Relaxed point defects in CaZnOS (P63mc)

Each is one defect in a periodic cell, named by the atoms that it adds and removes. Nearby atoms may have rearranged, and its site needn't be the most stable one. Unless it was free, the lattice is the bulk crystal's, which may come from another functional.

Rb in place of one Ca atom (Ca13O14RbS14Zn14, charge -1), loosely relaxed in r2SCAN:
56
Lattice="-7.5003 -6.4954 0 -9.3753 3.2477 0 0 0 -11.3339" pbc="T T T"
Rb -7.507 -4.329 -11.225
O -13.19 -3.263 -10.62
O -11.254 0.003 -10.634
O -7.456 -0.039 -10.628
O -3.743 0.062 -10.623
O -9.736 -3.025 -10.54
O -5.263 -3.043 -10.543
O -9.391 2.84 -10.536
Zn -13.128 -3.255 -8.724
Zn -9.441 -3.209 -8.705
Zn -5.564 -3.212 -8.708
Zn -11.253 -0.001 -8.739
Zn -7.489 0.005 -8.732
Zn -3.762 -0.001 -8.727
Zn -9.384 3.183 -8.7
S -7.497 -4.321 -7.875
S -11.268 -4.342 -7.76
S -13.099 -1.104 -7.759
S -5.63 -1.061 -7.76
S -1.917 -1.092 -7.758
S -9.368 -1.043 -7.766
S -7.486 2.161 -7.759
Ca -9.384 -5.407 -5.686
Ca -14.999 -2.165 -5.684
Ca -11.24 -2.156 -5.689
Ca -3.759 -2.169 -5.679
Ca -7.501 -2.145 -5.676
Ca -9.387 1.1 -5.687
Ca -5.626 1.088 -5.699
O -7.507 -6.478 -4.991
O -5.637 -3.252 -4.994
O -13.109 -3.245 -5.01
O -9.368 -3.244 -4.993
O -11.252 0.006 -4.979
O -7.511 0.031 -5.009
O -3.762 -0.007 -5.009
Zn -7.505 -6.461 -3.086
Zn -9.358 -3.255 -3.088
Zn -5.645 -3.253 -3.089
Zn -13.111 -3.243 -3.116
Zn -11.246 -0.002 -3.084
Zn -7.516 0.03 -3.114
Zn -3.766 -0.016 -3.115
S -9.429 -5.434 -2.226
S -14.961 -2.189 -2.227
S -11.243 -2.168 -2.187
S -3.756 -2.177 -2.188
S -7.501 -2.11 -2.228
S -9.389 1.103 -2.187
S -5.631 1.085 -2.191
Ca -5.572 -1.052 -0.051
Ca -11.309 -4.295 -0.039
Ca -13.083 -1.103 -0.024
Ca -1.92 -1.108 -0.022
Ca -9.385 -1.027 -0.026
Ca -7.51 2.109 -0.042

Rb in place of one Ca atom (Ca13O14RbS14Zn14, charge +1), loosely relaxed in r2SCAN:
56
Lattice="-7.5003 -6.4954 0 -9.3753 3.2477 0 0 0 -11.3339" pbc="T T T"
O -13.014 -3.424 -10.657
O -11.359 0.036 -10.672
O -3.747 0.042 -10.722
O -7.557 0.099 -10.679
O -9.804 -2.946 -10.505
O -5.603 -4.632 -10.151
O -15.774 -2.655 -10.156
Zn -13.087 -3.317 -8.761
Zn -11.234 -0.012 -8.769
Zn -7.536 0.014 -8.768
Zn -3.716 0.038 -8.804
Zn -9.539 -3.182 -8.676
Zn -5.665 -3.536 -8.489
Zn -16.669 -3.106 -8.446
S -5.601 -1.238 -8.169
S -1.756 -1.016 -8.059
S -13.022 -1.147 -7.755
S -9.373 -1.02 -7.772
S -11.276 -4.406 -7.724
S -7.402 2.106 -7.705
S -7.648 -4.248 -7.634
Ca -3.761 -2.184 -5.814
Ca -9.399 1.111 -5.737
Ca -5.635 1.111 -5.666
Ca -9.428 -5.397 -5.596
Ca -14.985 -2.161 -5.589
Ca -11.239 -2.116 -5.65
Ca -7.523 -2.119 -5.636
O -13.085 -3.236 -4.988
O -9.387 -3.211 -4.966
O -5.612 -3.201 -5.013
O -3.815 -0.088 -5.032
O -0.018 0.002 -5.01
O -11.281 0.079 -4.958
O -7.538 0.066 -5.003
Zn -7.517 -6.468 -3.117
Zn -13.1 -3.202 -3.107
Zn -9.381 -3.211 -3.08
Zn -5.678 -3.22 -3.12
Zn -3.848 -0.096 -3.142
Zn -11.311 0.07 -3.072
Zn -7.57 0.108 -3.117
S -9.484 -5.461 -2.32
S -14.989 -2.157 -2.254
S -7.513 -2.035 -2.25
S -11.249 -2.115 -2.187
S -5.648 1.107 -2.216
S -9.436 1.169 -2.088
S -3.855 -2.197 -2.049
Ca -11.203 -4.317 -0.159
Rb -7.751 -4.17 -0.157
Ca -2.066 -1.165 -0.137
Ca -9.452 -0.98 -0.052
Ca -5.678 -0.836 -0.076
Ca -7.368 2.206 -0.14
Ca -13.026 -1.317 -0.04
